Relaxed point defects in Fe2Sc (Fd-3m)

Each is one defect in a periodic cell, named by the atoms that it adds and removes. Nearby atoms may have rearranged, and its site needn't be the most stable one. Unless it was free, the lattice is the bulk crystal's, which may come from another functional.

One Sc vacancy (Fe32Sc15, net moment 58.8 μB), relaxed in r2SCAN:
47
Lattice="7.0404 0 -7.0404 -7.0404 -7.0404 0 0 7.0404 -7.0404" pbc="T T T"
Sc -0.88 -0.88 -11.421
Fe 1.757 -1.752 -10.558
Fe -1.752 1.757 -10.558
Fe 7.032 3.523 -10.558
Fe 3.523 7.032 -10.558
Sc 0.966 0.966 -9.767
Sc 4.314 4.314 -9.767
Fe 1.757 -3.517 -8.792
Fe -0.003 -1.757 -8.797
Fe -1.757 -0.003 -8.797
Fe -3.517 1.757 -8.792
Fe 3.546 1.735 -8.749
Fe 1.735 3.546 -8.749
Sc -0.88 -4.38 -7.92
Sc -4.38 -0.88 -7.92
Sc 2.62 -0.88 -7.92
Sc -0.88 2.62 -7.92
Fe -1.757 -1.757 -7.044
Fe -0.003 -0.003 -7.044
Fe 1.757 1.757 -7.049
Fe 3.523 3.523 -7.049
Sc 4.4 0.881 -6.16
Sc 0.881 4.4 -6.16
Sc 0.966 -2.726 -6.074
Sc -2.726 0.966 -6.074
Fe -0.051 -5.306 -5.306
Fe -1.752 -3.517 -5.283
Fe -3.517 -1.752 -5.283
Fe 3.546 -1.709 -5.306
Fe -5.306 -0.051 -5.306
Fe 1.757 -0.008 -5.283
Fe -0.008 1.757 -5.283
Fe -1.709 3.546 -5.306
Sc -4.4 -4.4 -4.4
Sc -0.88 -0.88 -4.42
Fe -0.051 -3.495 -3.495
Fe 1.735 -1.709 -3.495
Fe -3.495 -0.051 -3.495
Fe -1.709 1.735 -3.495
Sc -2.641 -2.641 -2.641
Sc 0.881 0.881 -2.641
Fe -0.002 -1.758 -1.758
Fe -1.758 -0.002 -1.758
Fe -5.306 -5.306 -0.051
Fe -3.495 -3.495 -0.051
Fe -1.758 -1.758 -0.002
Fe -0.002 -0.002 -0.002

One Fe vacancy (Fe31Sc16, net moment 56 μB), relaxed in r2SCAN:
47
Lattice="7.0404 0 -7.0404 -7.0404 -7.0404 0 0 7.0404 -7.0404" pbc="T T T"
Fe 1.802 1.802 -14.061
Fe 1.802 0.02 -12.278
Fe 0.02 1.802 -12.278
Sc -0.888 -0.888 -11.41
Sc 2.645 2.645 -11.435
Fe 1.74 -1.761 -10.571
Fe -1.761 1.74 -10.571
Sc 0.878 0.878 -9.679
Sc 4.397 4.397 -9.683
Fe 1.74 -3.53 -8.801
Fe -0.001 -1.758 -8.798
Fe -1.758 -0.001 -8.798
Fe -3.53 1.74 -8.801
Fe 3.53 1.761 -8.78
Fe 1.761 3.53 -8.78
Sc -0.888 -4.37 -7.928
Sc -4.37 -0.888 -7.928
Sc 2.639 -0.878 -7.919
Sc -0.878 2.639 -7.919
Fe -1.758 -1.758 -7.041
Fe 0 0 -7.04
Fe 1.758 1.758 -7.04
Fe 3.52 3.52 -7.04
Sc 0.878 -2.639 -6.162
Sc -2.639 0.878 -6.162
Sc 4.37 0.888 -6.152
Sc 0.888 4.37 -6.152
Fe -1.761 -3.53 -5.301
Fe -3.53 -1.761 -5.301
Fe 3.53 -1.74 -5.28
Fe 1.758 0.001 -5.283
Fe 0.001 1.758 -5.283
Fe -1.74 3.53 -5.28
Sc -4.397 -4.397 -4.397
Sc -0.878 -0.878 -4.402
Fe 0 -3.52 -3.52
Fe 1.761 -1.74 -3.51
Fe -3.52 0 -3.52
Fe 3.52 0 -3.52
Fe -1.74 1.761 -3.51
Fe 0 3.52 -3.52
Sc 0.888 0.888 -2.671
Sc -2.645 -2.645 -2.645
Fe -0.02 -1.802 -1.802
Fe -1.802 -0.02 -1.802
Fe -3.52 -3.52 0
Fe -1.802 -1.802 -0.02
